Relaxed point defects in SiC (P63mc)

Each is one defect in a periodic cell, named by the atoms that it adds and removes. Nearby atoms may have rearranged, and its site needn't be the most stable one. Unless it was free, the lattice is the bulk crystal's, which may come from another functional.

Pd in place of one Si atom (C32PdSi31, charge +1, atomic moments summing to 0.7 μB), loosely relaxed in r2SCAN:
64
Lattice="7.6885 2.6634 -5.0481 -1.5377 7.9901 -5.0481 7.6885 2.6634 5.0481" pbc="T T T"
C 4.609 9.771 -8.177
C 7.689 9.76 -8.177
Si 3.074 8.882 -7.552
Si 6.146 8.888 -7.549
C 4.606 6.223 -5.659
C 7.65 6.395 -5.696
C 3.1 8.88 -5.661
C 6.14 8.905 -5.66
C 9.223 8.893 -5.665
C 10.754 11.543 -5.665
Pd 7.716 4.44 -5.122
Si 4.563 4.467 -5.007
Si 0.021 7.059 -5.014
Si 3.069 7.107 -5.031
Si 6.103 7.144 -5.009
Si 9.251 7.121 -5.008
Si 4.615 9.778 -5.03
Si 7.681 9.769 -5.032
Si 10.768 9.768 -5.019
Si 12.306 12.403 -5.006
C 1.537 4.447 -3.139
C 4.597 4.449 -3.124
C 7.686 4.444 -3.062
C 10.768 4.444 -3.128
C 3.069 7.11 -3.138
C 6.134 7.117 -3.125
C 9.222 7.108 -3.13
C 12.281 7.118 -3.143
C 4.609 9.767 -3.139
C 7.685 9.756 -3.146
C 10.755 9.772 -3.131
C 13.817 9.782 -3.145
Si 6.123 3.549 -2.508
Si 9.245 3.541 -2.511
Si -0.017 3.591 -2.533
Si 3.064 3.551 -2.503
Si 1.54 6.218 -2.511
Si 4.598 6.225 -2.501
Si 7.677 6.247 -2.508
Si 10.757 6.218 -2.503
Si 3.076 8.88 -2.511
Si 6.148 8.892 -2.503
Si 9.223 8.881 -2.504
Si 12.292 8.888 -2.505
C 1.727 0.772 -0.652
C 3.072 3.549 -0.608
C 6.153 3.569 -0.595
C 9.215 3.562 -0.6
C 4.603 6.221 -0.612
C 7.679 6.21 -0.596
C 10.747 6.213 -0.613
C 13.686 6.162 -0.645
C 6.154 8.883 -0.608
C 9.24 8.855 -0.612
Si 3.121 1.781 0.035
Si 7.685 4.446 0.028
Si 10.762 4.447 0.018
Si 4.602 4.455 0.016
Si 6.133 7.107 0.016
Si 9.224 7.096 0.018
C 10.772 4.449 1.905
C 7.687 4.445 1.969
Si 9.257 3.533 2.523
Si 6.115 3.55 2.514

In in place of one Si atom (C32InSi31, charge -1), loosely relaxed in r2SCAN:
64
Lattice="7.6885 2.6634 -5.0481 -1.5377 7.9901 -5.0481 7.6885 2.6634 5.0481" pbc="T T T"
C 4.611 9.777 -8.186
C 7.692 9.768 -8.178
Si 3.083 8.882 -7.55
Si 6.146 8.889 -7.554
C 4.618 6.211 -5.655
C 7.681 6.426 -5.733
C 3.117 8.874 -5.657
C 6.142 8.918 -5.659
C 9.248 8.897 -5.656
C 10.759 11.511 -5.657
In 7.69 4.437 -5.013
Si 0.034 7.087 -5.039
Si 3.082 7.097 -5.036
Si 6.152 7.14 -5.042
Si 9.217 7.13 -5.043
Si 4.619 9.772 -5.022
Si 7.698 9.759 -5.025
Si 10.764 9.765 -5.03
Si 12.273 12.422 -5.042
C 1.545 4.444 -3.143
C 4.611 4.438 -3.133
C 10.763 4.434 -3.131
C 3.075 7.101 -3.14
C 6.149 7.103 -3.134
C 9.214 7.098 -3.138
C 12.279 7.113 -3.142
C 7.689 9.749 -3.142
C 4.612 9.755 -3.142
C 10.76 9.767 -3.131
C 13.818 9.779 -3.143
C 7.687 4.439 -2.893
Si 9.228 3.549 -2.457
Si -0.006 3.587 -2.513
Si 3.072 3.551 -2.504
Si 6.145 3.554 -2.458
Si 1.543 6.214 -2.502
Si 4.613 6.214 -2.512
Si 7.683 6.218 -2.459
Si 10.75 6.212 -2.506
Si 3.078 8.872 -2.504
Si 6.15 8.879 -2.505
Si 9.226 8.869 -2.501
Si 12.298 8.879 -2.502
C 1.727 0.778 -0.683
C 13.652 6.114 -0.685
C 3.066 3.545 -0.607
C 9.246 3.539 -0.571
C 6.12 3.55 -0.571
C 4.611 6.214 -0.613
C 7.673 6.24 -0.571
C 10.724 6.201 -0.61
C 9.248 8.843 -0.608
C 6.151 8.887 -0.608
Si 3.106 1.752 0.009
Si 4.595 4.442 0.025
Si 7.681 4.442 0.024
Si 10.774 4.433 0.023
Si 6.138 7.115 0.024
Si 9.222 7.093 0.025
Si 12.269 7.081 0.006
C 7.685 4.44 1.939
C 10.778 4.447 1.906
Si 6.116 3.537 2.535
Si 9.257 3.533 2.534

In in place of one Si atom (C32InSi31, charge +1), relaxed in r2SCAN:
64
Lattice="7.6885 2.6634 -5.0481 -1.5377 7.9901 -5.0481 7.6885 2.6634 5.0481" pbc="T T T"
C 4.614 9.785 -8.174
C 7.694 9.776 -8.177
Si 3.076 8.887 -7.541
Si 6.146 8.897 -7.549
C 4.627 6.22 -5.657
C 7.676 6.456 -5.739
C 3.111 8.879 -5.653
C 6.141 8.934 -5.659
C 9.238 8.898 -5.662
C 10.757 11.524 -5.662
Si 4.583 4.443 -5.014
In 7.714 4.445 -5.003
Si 0.055 7.084 -5.026
Si 3.093 7.104 -5.026
Si 9.256 7.118 -5.009
Si 6.15 7.163 -5.019
Si 4.624 9.784 -5.016
Si 7.702 9.769 -5.011
Si 10.794 9.761 -5.006
Si 12.315 12.412 -5.009
C 4.611 4.446 -3.125
C 10.763 4.44 -3.128
C 1.549 4.452 -3.135
C 3.077 7.107 -3.135
C 6.15 7.11 -3.127
C 9.219 7.101 -3.126
C 12.276 7.121 -3.141
C 4.611 9.758 -3.138
C 7.69 9.752 -3.137
C 10.761 9.773 -3.124
C 13.816 9.789 -3.143
C 7.692 4.447 -2.893
Si -0.023 3.599 -2.525
Si 3.068 3.555 -2.492
Si 9.231 3.552 -2.45
Si 1.533 6.222 -2.503
Si 4.608 6.223 -2.502
Si 10.75 6.214 -2.501
Si 3.068 8.88 -2.505
Si 6.147 8.885 -2.498
Si 9.223 8.874 -2.493
Si 12.294 8.887 -2.5
Si 6.138 3.562 -2.449
Si 7.677 6.227 -2.448
C 1.724 0.778 -0.683
C 13.631 6.106 -0.694
C 3.076 3.547 -0.602
C 9.253 3.546 -0.567
C 6.131 3.56 -0.566
C 4.618 6.22 -0.611
C 7.685 6.24 -0.566
C 10.736 6.201 -0.609
C 9.258 8.848 -0.604
C 6.163 8.89 -0.607
Si 3.119 1.762 0.024
Si 4.609 4.449 0.029
Si 7.697 4.447 0.031
Si 10.783 4.442 0.038
Si 6.153 7.119 0.03
Si 9.237 7.102 0.035
C 7.689 4.446 1.948
C 10.779 4.453 1.914
Si 6.101 3.544 2.517
Si 9.252 3.532 2.538

In in place of one Si atom (C32InSi31, atomic moments summing to 0.6 μB), loosely relaxed in r2SCAN:
64
Lattice="7.6885 2.6634 -5.0481 -1.5377 7.9901 -5.0481 7.6885 2.6634 5.0481" pbc="T T T"
C 4.612 9.778 -8.181
C 7.691 9.769 -8.181
Si 6.148 8.891 -7.555
Si 3.08 8.883 -7.548
C 4.618 6.212 -5.659
C 7.674 6.442 -5.742
C 3.116 8.874 -5.657
C 6.144 8.919 -5.661
C 9.24 8.893 -5.664
C 10.757 11.52 -5.664
In 7.706 4.43 -5.006
Si 0.041 7.083 -5.035
Si 3.081 7.098 -5.034
Si 6.139 7.145 -5.029
Si 9.24 7.114 -5.023
Si 4.619 9.772 -5.023
Si 7.696 9.76 -5.02
Si 10.778 9.757 -5.019
Si 12.298 12.41 -5.023
C 1.546 4.445 -3.141
C 4.61 4.439 -3.131
C 10.761 4.434 -3.133
C 3.075 7.102 -3.14
C 6.148 7.104 -3.131
C 9.214 7.096 -3.133
C 12.275 7.115 -3.145
C 7.688 9.749 -3.142
C 4.612 9.755 -3.141
C 10.758 9.768 -3.13
C 13.815 9.781 -3.145
C 7.687 4.439 -2.903
Si 3.071 3.549 -2.503
Si 9.23 3.548 -2.458
Si -0.014 3.591 -2.531
Si 6.142 3.556 -2.456
Si 1.538 6.216 -2.511
Si 4.609 6.216 -2.51
Si 7.679 6.219 -2.456
Si 10.75 6.21 -2.507
Si 3.073 8.875 -2.511
Si 6.15 8.881 -2.504
Si 9.224 8.87 -2.5
Si 12.294 8.882 -2.506
C 1.721 0.78 -0.684
C 13.634 6.111 -0.694
C 3.071 3.541 -0.609
C 6.124 3.55 -0.571
C 9.247 3.538 -0.573
C 4.613 6.214 -0.615
C 7.676 6.237 -0.571
C 10.725 6.198 -0.613
C 9.249 8.843 -0.608
C 6.157 8.885 -0.609
Si 3.112 1.749 0.012
Si 4.6 4.441 0.024
Si 7.686 4.44 0.021
Si 10.772 4.434 0.028
Si 6.142 7.112 0.024
Si 9.224 7.093 0.026
Si 12.259 7.092 0.02
C 7.686 4.44 1.942
C 10.778 4.446 1.906
Si 6.108 3.542 2.516
Si 9.257 3.532 2.534

Fe in place of one Si atom (C32FeSi31, charge -2, atomic moments summing to 3.5 μB), loosely relaxed in r2SCAN:
64
Lattice="7.6885 2.6634 -5.0481 -1.5377 7.9901 -5.0481 7.6885 2.6634 5.0481" pbc="T T T"
C 4.612 9.778 -8.181
C 7.688 9.772 -8.177
Si 3.081 8.887 -7.55
Si 6.147 8.889 -7.551
C 4.616 6.211 -5.655
C 7.683 6.353 -5.687
C 3.096 8.877 -5.656
C 6.14 8.908 -5.656
C 9.242 8.893 -5.653
C 10.759 11.517 -5.657
Fe 7.692 4.431 -5.005
Si 0.015 7.106 -5.036
Si 3.08 7.098 -5.037
Si 6.163 7.114 -5.038
Si 9.208 7.103 -5.037
Si 4.61 9.775 -5.026
Si 7.692 9.764 -5.028
Si 10.765 9.765 -5.027
Si 12.291 12.44 -5.038
C 1.539 4.44 -3.13
C 4.607 4.442 -3.139
C 10.764 4.438 -3.137
C 3.072 7.101 -3.137
C 6.147 7.107 -3.131
C 9.22 7.104 -3.132
C 12.286 7.111 -3.143
C 4.61 9.756 -3.14
C 7.687 9.752 -3.139
C 10.762 9.769 -3.128
C 13.829 9.772 -3.132
C 7.686 4.457 -2.974
Si -0.004 3.557 -2.47
Si 3.076 3.552 -2.504
Si 6.165 3.574 -2.498
Si 9.208 3.571 -2.497
Si 1.534 6.215 -2.5
Si 4.615 6.213 -2.512
Si 7.684 6.207 -2.48
Si 10.755 6.212 -2.505
Si 3.072 8.877 -2.504
Si 6.148 8.878 -2.503
Si 9.224 8.872 -2.499
Si 12.301 8.877 -2.5
C 1.654 0.803 -0.664
C 13.727 6.137 -0.666
C 3.07 3.546 -0.608
C 9.237 3.544 -0.588
C 6.131 3.553 -0.59
C 4.613 6.214 -0.612
C 7.68 6.23 -0.576
C 10.744 6.207 -0.61
C 9.243 8.847 -0.604
C 6.151 8.877 -0.606
Si 3.058 1.753 0.004
Si 4.6 4.437 0.018
Si 7.683 4.439 0.023
Si 10.77 4.434 0.018
Si 6.145 7.109 0.028
Si 9.227 7.092 0.03
Si 12.316 7.08 0.003
C 7.686 4.438 1.925
C 10.773 4.446 1.906
Si 6.134 3.544 2.556
Si 9.24 3.543 2.557

Fe in place of one Si atom (C32FeSi31), relaxed in r2SCAN:
64
Lattice="7.6885 2.6634 -5.0481 -1.5377 7.9901 -5.0481 7.6885 2.6634 5.0481" pbc="T T T"
C 4.608 9.763 -8.174
C 7.687 9.761 -8.175
Si 3.072 8.878 -7.549
Si 6.148 8.876 -7.549
C 4.608 6.217 -5.652
C 7.687 6.235 -5.661
C 3.074 8.878 -5.654
C 6.149 8.875 -5.655
C 9.226 8.878 -5.655
C 10.762 11.54 -5.654
Fe 7.687 4.44 -5.055
Si 4.607 4.448 -5.016
Si -0.007 7.095 -5.017
Si 3.07 7.104 -5.024
Si 6.138 7.103 -5.015
Si 9.235 7.098 -5.013
Si 4.61 9.766 -5.028
Si 7.686 9.764 -5.027
Si 10.766 9.763 -5.02
Si 12.31 12.421 -5.015
C 1.537 4.44 -3.131
C 4.606 4.441 -3.126
C 7.687 4.44 -3.126
C 10.766 4.441 -3.127
C 3.073 7.104 -3.128
C 6.144 7.106 -3.125
C 9.228 7.105 -3.124
C 12.297 7.107 -3.132
C 4.611 9.765 -3.134
C 7.685 9.762 -3.132
C 10.761 9.766 -3.127
C 13.832 9.767 -3.131
Si -0.003 3.551 -2.509
Si 3.073 3.552 -2.501
Si 6.15 3.553 -2.514
Si 9.225 3.551 -2.514
Si 1.537 6.213 -2.503
Si 4.609 6.215 -2.498
Si 7.687 6.214 -2.514
Si 10.766 6.215 -2.499
Si 3.076 8.88 -2.503
Si 6.148 8.879 -2.502
Si 9.223 8.879 -2.501
Si 12.299 8.879 -2.499
C 1.558 0.875 -0.613
C 3.079 3.554 -0.604
C 6.156 3.553 -0.606
C 9.224 3.55 -0.606
C 4.613 6.215 -0.604
C 7.689 6.21 -0.606
C 10.765 6.217 -0.605
C 13.821 6.204 -0.613
C 6.151 8.873 -0.606
C 9.225 8.877 -0.605
Si 3.077 1.785 0.03
Si 4.615 4.441 0.02
Si 7.69 4.438 0.016
Si 10.762 4.44 0.02
Si 6.15 7.1 0.021
Si 9.224 7.102 0.023
C 7.687 4.438 1.918
C 10.765 4.443 1.916
Si 6.148 3.552 2.539
Si 9.226 3.551 2.54

Fe in place of one Si atom (C32FeSi31, charge +2, atomic moments summing to 2 μB), loosely relaxed in r2SCAN:
64
Lattice="7.6885 2.6634 -5.0481 -1.5377 7.9901 -5.0481 7.6885 2.6634 5.0481" pbc="T T T"
C 4.608 9.755 -8.17
C 7.685 9.756 -8.171
Si 3.063 8.872 -7.547
Si 6.148 8.868 -7.545
C 4.603 6.22 -5.657
C 7.69 6.229 -5.651
C 3.064 8.878 -5.653
C 6.149 8.863 -5.655
C 9.218 8.877 -5.654
C 10.76 11.547 -5.655
Fe 7.688 4.439 -5.064
Si 4.586 4.473 -5
Si -0.017 7.066 -4.999
Si 3.064 7.108 -5.016
Si 6.107 7.109 -4.999
Si 9.267 7.11 -4.996
Si 4.608 9.763 -5.025
Si 7.68 9.763 -5.025
Si 10.773 9.76 -5.014
Si 12.315 12.389 -4.998
C 7.686 4.44 -3.177
C 1.539 4.44 -3.127
C 4.603 4.443 -3.124
C 10.77 4.445 -3.123
C 3.073 7.104 -3.125
C 6.141 7.107 -3.124
C 9.233 7.111 -3.121
C 12.301 7.107 -3.129
C 4.612 9.763 -3.129
C 7.683 9.765 -3.128
C 10.759 9.767 -3.127
C 13.834 9.763 -3.128
Si 3.07 3.55 -2.498
Si 6.113 3.529 -2.519
Si 9.263 3.53 -2.518
Si 1.542 6.212 -2.501
Si 4.605 6.218 -2.492
Si 10.771 6.22 -2.497
Si 7.688 6.257 -2.518
Si 3.08 8.875 -2.501
Si 6.149 8.882 -2.499
Si 9.224 8.89 -2.499
Si 12.295 8.881 -2.503
C 1.551 0.879 -0.602
C 3.084 3.557 -0.606
C 6.166 3.55 -0.62
C 9.219 3.554 -0.619
C 4.614 6.214 -0.603
C 7.696 6.202 -0.619
C 10.775 6.222 -0.606
C 13.827 6.204 -0.603
C 6.15 8.866 -0.606
C 9.22 8.887 -0.605
Si 3.098 1.807 0.048
Si 4.623 4.446 0.021
Si 7.691 4.437 0.005
Si 10.76 4.446 0.023
Si 6.149 7.089 0.021
Si 9.225 7.107 0.025
C 7.686 4.439 1.91
C 10.761 4.444 1.92
Si 6.152 3.552 2.509
Si 9.221 3.554 2.511
Si 7.687 6.211 2.509

Fe in place of one Si atom (C32FeSi31, charge -4, atomic moments summing to 2.4 μB), loosely relaxed in r2SCAN:
64
Lattice="7.6885 2.6634 -5.0481 -1.5377 7.9901 -5.0481 7.6885 2.6634 5.0481" pbc="T T T"
C 4.606 9.769 -8.178
C 7.692 9.76 -8.181
Si 3.077 8.887 -7.535
Si 6.146 8.89 -7.549
C 4.603 6.22 -5.658
C 7.665 6.386 -5.735
C 6.136 8.914 -5.656
C 3.087 8.892 -5.642
C 9.253 8.874 -5.648
C 10.778 11.52 -5.644
Si 6.171 7.105 -5.053
Si 4.634 4.426 -5.046
Si 9.184 7.031 -5.026
Si 0.01 7.125 -5.044
Si 3.072 7.109 -5.034
Si 4.609 9.777 -5.021
Si 7.701 9.752 -5.034
Si 10.767 9.762 -5.027
Si 12.307 12.466 -5.038
Fe 7.733 4.457 -4.949
C 1.546 4.44 -3.143
C 4.609 4.438 -3.138
C 10.767 4.434 -3.122
C 3.073 7.105 -3.133
C 6.146 7.105 -3.142
C 9.219 7.101 -3.129
C 12.286 7.112 -3.14
C 7.685 9.746 -3.146
C 4.616 9.762 -3.135
C 10.755 9.769 -3.127
C 13.816 9.774 -3.146
C 7.677 4.432 -2.929
Si -0.007 3.564 -2.482
Si 3.078 3.556 -2.505
Si 6.171 3.57 -2.488
Si 9.194 3.576 -2.508
Si 1.538 6.21 -2.492
Si 4.62 6.209 -2.517
Si 7.689 6.17 -2.511
Si 10.746 6.207 -2.498
Si 3.077 8.884 -2.493
Si 6.149 8.873 -2.508
Si 9.22 8.864 -2.494
Si 12.294 8.88 -2.501
C 1.681 0.783 -0.689
C 13.721 6.154 -0.662
C 6.124 3.55 -0.579
C 9.258 3.532 -0.588
C 3.081 3.557 -0.619
C 4.617 6.214 -0.614
C 7.676 6.241 -0.59
C 10.743 6.208 -0.604
C 9.24 8.85 -0.6
C 6.151 8.878 -0.611
Si 2.99 1.779 0.027
Si 4.598 4.435 0.019
Si 7.693 4.434 0.001
Si 10.779 4.433 0.015
Si 6.145 7.115 0.018
Si 9.225 7.096 0.023
C 7.691 4.441 1.902
C 10.774 4.448 1.904
Si 9.235 3.54 2.563
Si 6.147 3.555 2.577

Fe in place of one Si atom (C32FeSi31, charge -3, atomic moments summing to 2.7 μB), loosely relaxed in r2SCAN:
64
Lattice="7.6885 2.6634 -5.0481 -1.5377 7.9901 -5.0481 7.6885 2.6634 5.0481" pbc="T T T"
C 4.609 9.773 -8.185
C 7.693 9.766 -8.181
Si 6.148 8.894 -7.551
Si 3.081 8.887 -7.548
C 4.614 6.214 -5.656
C 7.681 6.355 -5.711
C 3.106 8.877 -5.654
C 6.143 8.909 -5.658
C 9.246 8.889 -5.654
C 10.764 11.518 -5.655
Fe 7.692 4.437 -4.965
Si 0.01 7.126 -5.041
Si 3.08 7.099 -5.037
Si 6.175 7.102 -5.044
Si 9.195 7.088 -5.042
Si 4.616 9.775 -5.024
Si 7.696 9.76 -5.028
Si 10.764 9.765 -5.028
Si 12.298 12.462 -5.042
C 1.543 4.44 -3.138
C 4.609 4.438 -3.136
C 10.766 4.434 -3.133
C 3.077 7.101 -3.136
C 6.149 7.106 -3.136
C 9.217 7.101 -3.136
C 12.283 7.112 -3.139
C 4.615 9.76 -3.138
C 7.686 9.753 -3.139
C 10.758 9.768 -3.129
C 13.821 9.777 -3.139
C 7.688 4.438 -2.943
Si -0.006 3.561 -2.476
Si 3.076 3.552 -2.505
Si 6.176 3.57 -2.498
Si 9.2 3.565 -2.497
Si 1.536 6.212 -2.502
Si 4.622 6.208 -2.514
Si 7.684 6.183 -2.499
Si 10.748 6.208 -2.503
Si 3.076 8.879 -2.503
Si 6.15 8.876 -2.505
Si 9.221 8.868 -2.5
Si 12.299 8.879 -2.5
C 1.666 0.813 -0.661
C 13.714 6.151 -0.663
C 3.07 3.547 -0.608
C 9.244 3.54 -0.584
C 6.124 3.551 -0.584
C 4.614 6.214 -0.612
C 7.675 6.237 -0.585
C 10.733 6.204 -0.609
C 6.151 8.883 -0.609
C 9.242 8.851 -0.605
Si 3.058 1.754 0.007
Si 4.597 4.436 0.022
Si 7.684 4.441 0.013
Si 10.772 4.433 0.02
Si 6.145 7.116 0.022
Si 9.22 7.094 0.025
Si 12.313 7.081 0.004
C 7.685 4.44 1.915
C 10.773 4.446 1.909
Si 9.232 3.547 2.572
Si 6.139 3.55 2.572

Fe in place of one Si atom (C32FeSi31, charge -1, atomic moments summing to 4.2 μB), relaxed in r2SCAN:
64
Lattice="7.6885 2.6634 -5.0481 -1.5377 7.9901 -5.0481 7.6885 2.6634 5.0481" pbc="T T T"
C 4.61 9.77 -8.181
C 7.69 9.766 -8.179
Si 6.148 8.884 -7.552
Si 3.078 8.882 -7.549
C 4.615 6.213 -5.655
C 7.687 6.33 -5.696
C 3.096 8.877 -5.654
C 6.146 8.895 -5.658
C 9.237 8.89 -5.655
C 10.758 11.526 -5.655
Si 4.605 4.428 -5.033
Fe 7.689 4.438 -5.024
Si 0.01 7.103 -5.033
Si 3.078 7.1 -5.033
Si 6.157 7.112 -5.034
Si 9.218 7.107 -5.031
Si 4.616 9.769 -5.024
Si 7.691 9.763 -5.027
Si 10.765 9.765 -5.026
Si 12.293 12.432 -5.033
C 1.542 4.442 -3.135
C 4.61 4.439 -3.132
C 10.763 4.437 -3.129
C 3.075 7.103 -3.135
C 6.148 7.104 -3.132
C 9.22 7.101 -3.132
C 12.289 7.108 -3.136
C 4.612 9.761 -3.135
C 7.687 9.757 -3.136
C 10.761 9.768 -3.129
C 13.827 9.772 -3.137
C 7.685 4.438 -3.016
Si -0.003 3.564 -2.498
Si 3.074 3.552 -2.502
Si 6.153 3.555 -2.491
Si 9.219 3.554 -2.493
Si 1.539 6.215 -2.503
Si 4.614 6.214 -2.508
Si 7.685 6.208 -2.493
Si 10.757 6.213 -2.503
Si 3.075 8.877 -2.503
Si 6.149 8.878 -2.504
Si 9.224 8.873 -2.501
Si 12.299 8.878 -2.501
C 1.642 0.828 -0.646
C 3.073 3.549 -0.605
C 9.232 3.547 -0.59
C 6.139 3.552 -0.588
C 4.612 6.214 -0.61
C 7.68 6.222 -0.59
C 10.743 6.209 -0.608
C 13.736 6.157 -0.646
C 6.151 8.88 -0.607
C 9.236 8.859 -0.606
Si 3.081 1.765 0.016
Si 4.605 4.44 0.022
Si 7.685 4.44 0.025
Si 10.766 4.437 0.022
Si 6.145 7.108 0.022
Si 9.221 7.097 0.025
C 7.685 4.44 1.928
C 10.77 4.445 1.913
Si 6.137 3.546 2.552
Si 9.236 3.545 2.551

Fe in place of one Si atom (C32FeSi31, charge +1, atomic moments summing to 1 μB), loosely relaxed in r2SCAN:
64
Lattice="7.6885 2.6634 -5.0481 -1.5377 7.9901 -5.0481 7.6885 2.6634 5.0481" pbc="T T T"
C 4.61 9.756 -8.171
C 7.687 9.756 -8.177
Si 3.068 8.875 -7.548
Si 6.15 8.871 -7.547
C 4.607 6.22 -5.652
C 7.704 6.223 -5.664
C 3.073 8.88 -5.653
C 6.155 8.862 -5.654
C 9.224 8.878 -5.657
C 10.759 11.544 -5.655
Fe 7.678 4.435 -5.069
Si 4.589 4.464 -5.003
Si -0.015 7.093 -5.011
Si 3.068 7.109 -5.019
Si 6.131 7.096 -5.009
Si 9.255 7.107 -5.002
Si 4.614 9.763 -5.024
Si 7.687 9.764 -5.029
Si 10.769 9.762 -5.016
Si 12.312 12.398 -5.004
C 7.68 4.436 -3.158
C 1.538 4.439 -3.131
C 4.603 4.443 -3.121
C 10.765 4.443 -3.12
C 3.073 7.105 -3.126
C 6.141 7.109 -3.127
C 9.228 7.106 -3.12
C 12.3 7.106 -3.123
C 4.613 9.768 -3.127
C 7.685 9.762 -3.134
C 10.761 9.766 -3.125
C 13.832 9.765 -3.133
Si 6.13 3.539 -2.514
Si 9.236 3.537 -2.521
Si 3.07 3.55 -2.498
Si 1.54 6.212 -2.504
Si 4.607 6.218 -2.493
Si 7.681 6.231 -2.522
Si 10.766 6.218 -2.494
Si 3.077 8.878 -2.502
Si 6.149 8.881 -2.501
Si 9.223 8.883 -2.501
Si 12.298 8.88 -2.498
C 1.554 0.896 -0.616
C 3.084 3.555 -0.602
C 6.162 3.55 -0.612
C 9.222 3.552 -0.616
C 4.614 6.213 -0.601
C 7.691 6.205 -0.617
C 10.766 6.22 -0.602
C 13.817 6.202 -0.592
C 6.153 8.871 -0.607
C 9.219 8.89 -0.606
Si 3.092 1.796 0.045
Si 4.621 4.442 0.026
Si 7.692 4.438 0.008
Si 10.76 4.441 0.023
Si 6.151 7.096 0.019
Si 9.219 7.109 0.021
C 7.687 4.44 1.911
C 10.762 4.443 1.919
Si 6.155 3.556 2.531
Si 9.222 3.55 2.52
Si 7.685 6.214 2.518

Cr in place of one Si atom (C32CrSi31, charge -2, atomic moments summing to 3 μB), relaxed in r2SCAN:
64
Lattice="7.6885 2.6634 -5.0481 -1.5377 7.9901 -5.0481 7.6885 2.6634 5.0481" pbc="T T T"
C 4.609 9.77 -8.179
C 7.692 9.763 -8.175
Si 3.081 8.884 -7.542
Si 6.146 8.888 -7.548
C 4.608 6.217 -5.655
C 7.681 6.396 -5.708
C 6.14 8.908 -5.655
C 3.107 8.882 -5.649
C 9.247 8.891 -5.649
C 10.762 11.515 -5.65
Cr 7.696 4.434 -5.07
Si 4.61 4.427 -5.038
Si 0.008 7.11 -5.033
Si 3.075 7.102 -5.035
Si 6.16 7.11 -5.039
Si 9.209 7.097 -5.035
Si 4.619 9.776 -5.024
Si 7.694 9.758 -5.03
Si 10.764 9.765 -5.025
Si 12.296 12.445 -5.034
C 1.543 4.442 -3.136
C 4.606 4.44 -3.132
C 10.768 4.436 -3.127
C 3.073 7.102 -3.135
C 6.147 7.107 -3.133
C 9.22 7.102 -3.132
C 12.285 7.111 -3.141
C 4.613 9.759 -3.137
C 7.688 9.752 -3.139
C 10.759 9.768 -3.125
C 13.822 9.774 -3.141
C 7.688 4.438 -3.027
Si -0.005 3.581 -2.483
Si 3.075 3.551 -2.501
Si 6.163 3.563 -2.501
Si 9.212 3.558 -2.498
Si 1.539 6.214 -2.496
Si 4.614 6.214 -2.511
Si 7.684 6.197 -2.501
Si 10.753 6.212 -2.5
Si 3.076 8.876 -2.496
Si 6.15 8.878 -2.501
Si 9.223 8.869 -2.494
Si 12.298 8.879 -2.498
C 1.702 0.792 -0.658
C 13.678 6.129 -0.659
C 9.232 3.547 -0.584
C 3.077 3.552 -0.607
C 6.141 3.56 -0.585
C 4.611 6.215 -0.612
C 7.676 6.218 -0.585
C 10.732 6.207 -0.606
C 9.238 8.847 -0.601
C 6.151 8.875 -0.607
Si 3.072 1.764 0.014
Si 4.603 4.442 0.019
Si 7.686 4.439 0.04
Si 10.773 4.437 0.019
Si 6.143 7.109 0.019
Si 9.221 7.091 0.024
C 10.774 4.445 1.91
C 7.686 4.44 1.954
Si 6.122 3.54 2.565
Si 9.252 3.535 2.563

Cr in place of one Si atom (C32CrSi31, charge -4, atomic moments summing to 2.3 μB), loosely relaxed in r2SCAN:
64
Lattice="7.6885 2.6634 -5.0481 -1.5377 7.9901 -5.0481 7.6885 2.6634 5.0481" pbc="T T T"
C 4.609 9.766 -8.188
C 7.693 9.758 -8.162
Si 3.082 8.877 -7.553
Si 6.139 8.889 -7.536
C 4.605 6.22 -5.655
C 7.676 6.397 -5.722
C 3.107 8.885 -5.66
C 9.247 8.892 -5.66
C 10.762 11.517 -5.66
C 6.138 8.909 -5.645
Si 4.621 4.427 -5.029
Cr 7.704 4.433 -5.048
Si 0.007 7.112 -5.02
Si 3.07 7.107 -5.043
Si 6.164 7.103 -5.028
Si 9.201 7.096 -5.042
Si 4.614 9.778 -5.028
Si 7.696 9.755 -5.018
Si 10.76 9.767 -5.029
Si 12.296 12.456 -5.042
C 1.546 4.437 -3.145
C 4.613 4.438 -3.124
C 10.771 4.436 -3.117
C 3.075 7.101 -3.142
C 6.149 7.101 -3.121
C 9.222 7.104 -3.14
C 12.285 7.113 -3.131
C 4.616 9.757 -3.144
C 7.683 9.753 -3.129
C 10.752 9.769 -3.135
C 13.82 9.771 -3.134
C 7.697 4.431 -3.015
Si 0.003 3.573 -2.491
Si 3.07 3.556 -2.501
Si 6.179 3.557 -2.514
Si 9.208 3.564 -2.491
Si 1.545 6.202 -2.507
Si 4.611 6.212 -2.502
Si 7.698 6.183 -2.513
Si 10.743 6.213 -2.487
Si 3.086 8.877 -2.509
Si 6.145 8.883 -2.5
Si 9.226 8.871 -2.504
Si 12.286 8.888 -2.499
C 13.679 6.136 -0.673
C 1.703 0.792 -0.645
C 9.236 3.546 -0.578
C 3.076 3.552 -0.605
C 6.134 3.559 -0.596
C 4.609 6.216 -0.603
C 7.674 6.224 -0.596
C 10.732 6.21 -0.597
C 9.236 8.847 -0.61
C 6.15 8.877 -0.604
Si 3.071 1.763 0.026
Si 4.601 4.44 0.027
Si 7.683 4.443 0.019
Si 10.775 4.438 0.03
Si 6.145 7.11 0.026
Si 9.216 7.093 0.02
C 7.683 4.442 1.928
C 10.771 4.448 1.92
Si 6.135 3.536 2.558
Si 9.234 3.543 2.582
